Relaxed crystal structures

Y2BiS (R-3m), relaxed in r2SCAN:
{"group": "R-3m", "cell": {"a": 4.172, "c": 20.723}, "sites": [["Y", "6c", 0, 0, 0.2398], ["Bi", "3a", 0, 0, 0], ["S", "3b", 0, 0, 0.5]]}

Hf4B2BiS (P-6m2), relaxed in r2SCAN:
{"group": "P-6m2", "cell": {"a": 3.492, "c": 13.246}, "sites": [["Hf", "2h", "1/3", "2/3", 0.134], ["Hf", "2i", "2/3", "1/3", 0.321], ["B", "2g", 0, 0, 0.2288], ["Bi", "1d", "1/3", "2/3", 0.5], ["S", "1e", "2/3", "1/3", 0]]}

Zr4B2BiS (P-6m2), relaxed in r2SCAN:
{"group": "P-6m2", "cell": {"a": 3.533, "c": 13.455}, "sites": [["Zr", "2h", "1/3", "2/3", 0.1326], ["Zr", "2i", "2/3", "1/3", 0.3229], ["B", "2g", 0, 0, 0.2293], ["Bi", "1d", "1/3", "2/3", 0.5], ["S", "1e", "2/3", "1/3", 0]]}

Zr4B4BiS (P-6m2), relaxed in PBEsol:
{"group": "P-6m2", "cell": {"a": 3.268, "c": 15.178}, "sites": [["Zr", "2h", "1/3", "2/3", 0.1196], ["Zr", "2h", "1/3", "2/3", 0.3384], ["B", "2g", 0, 0, 0.2299], ["B", "2i", "2/3", "1/3", 0.23], ["Bi", "1b", 0, 0, 0.5], ["S", "1e", "2/3", "1/3", 0]]}

BiHf4S3 (P-6m2), relaxed in r2SCAN:
{"group": "P-6m2", "cell": {"a": 3.422, "c": 14.861}, "sites": [["Hf", "2h", "1/3", "2/3", 0.1153], ["Hf", "2h", "1/3", "2/3", 0.3452], ["S", "2g", 0, 0, 0.2301], ["Bi", "1b", 0, 0, 0.5], ["S", "1a", 0, 0, 0]]}

BiHf4S3 (P-6m2), relaxed in r2SCAN:
{"group": "P-6m2", "cell": {"a": 3.397, "c": 15.064}, "sites": [["Hf", "2h", "1/3", "2/3", 0.1145], ["Hf", "2h", "1/3", "2/3", 0.3425], ["S", "2g", 0, 0, 0.2284], ["Bi", "1f", "2/3", "1/3", 0.5], ["S", "1a", 0, 0, 0]]}

Rh3PbBiS2 (R-3m), relaxed in r2SCAN:
{"group": "R-3m", "cell": {"a": 5.834, "c": 13.569}, "sites": [["Rh", "9d", 0.5, 0, 0.5], ["Pb", "3a", 0, 0, 0], ["Bi", "3b", 0, 0, 0.5], ["S", "6c", 0, 0, 0.284]]}

Hf3NbB2BiS (P3m1), relaxed in r2SCAN:
{"group": "P3m1", "cell": {"a": 3.454, "c": 13.184}, "sites": [["Nb", "1b", "1/3", "2/3", 0.1241], ["Hf", "1c", "2/3", "1/3", 0.3037], ["Hf", "1c", "2/3", "1/3", 0.6689], ["Hf", "1b", "1/3", "2/3", 0.8594], ["B", "1a", 0, 0, 0.2117], ["B", "1a", 0, 0, 0.762], ["Bi", "1b", "1/3", "2/3", 0.4881], ["S", "1c", "2/3", "1/3", -0.0078]]}

ScHf3B2BiS (P3m1), relaxed in r2SCAN:
{"group": "P3m1", "cell": {"a": 3.519, "c": 13.242}, "sites": [["Sc", "1b", "1/3", "2/3", 0.127], ["Hf", "1c", "2/3", "1/3", 0.3171], ["Hf", "1c", "2/3", "1/3", 0.6741], ["Hf", "1b", "1/3", "2/3", 0.8624], ["B", "1a", 0, 0, 0.2305], ["B", "1a", 0, 0, 0.7658], ["Bi", "1b", "1/3", "2/3", 0.4968], ["S", "1c", "2/3", "1/3", -0.0077]]}

Y5Bi4S (R-3m), relaxed in PBEsol:
{"group": "R-3m", "cell": {"a": 4.296, "c": 52.884}, "sites": [["Y", "6c", 0, 0, 0.0967], ["Y", "6c", 0, 0, 0.3064], ["Y", "3b", 0, 0, 0.5], ["Bi", "6c", 0, 0, 0.2017], ["Bi", "6c", 0, 0, 0.3952], ["S", "3a", 0, 0, 0]]}

Hf4B4BiS (P-6m2), relaxed in r2SCAN:
{"group": "P-6m2", "cell": {"a": 3.265, "c": 15.048}, "sites": [["Hf", "2h", "1/3", "2/3", 0.1207], ["Hf", "2h", "1/3", "2/3", 0.3385], ["B", "2g", 0, 0, 0.2302], ["B", "2i", "2/3", "1/3", 0.2302], ["Bi", "1b", 0, 0, 0.5], ["S", "1e", "2/3", "1/3", 0]]}
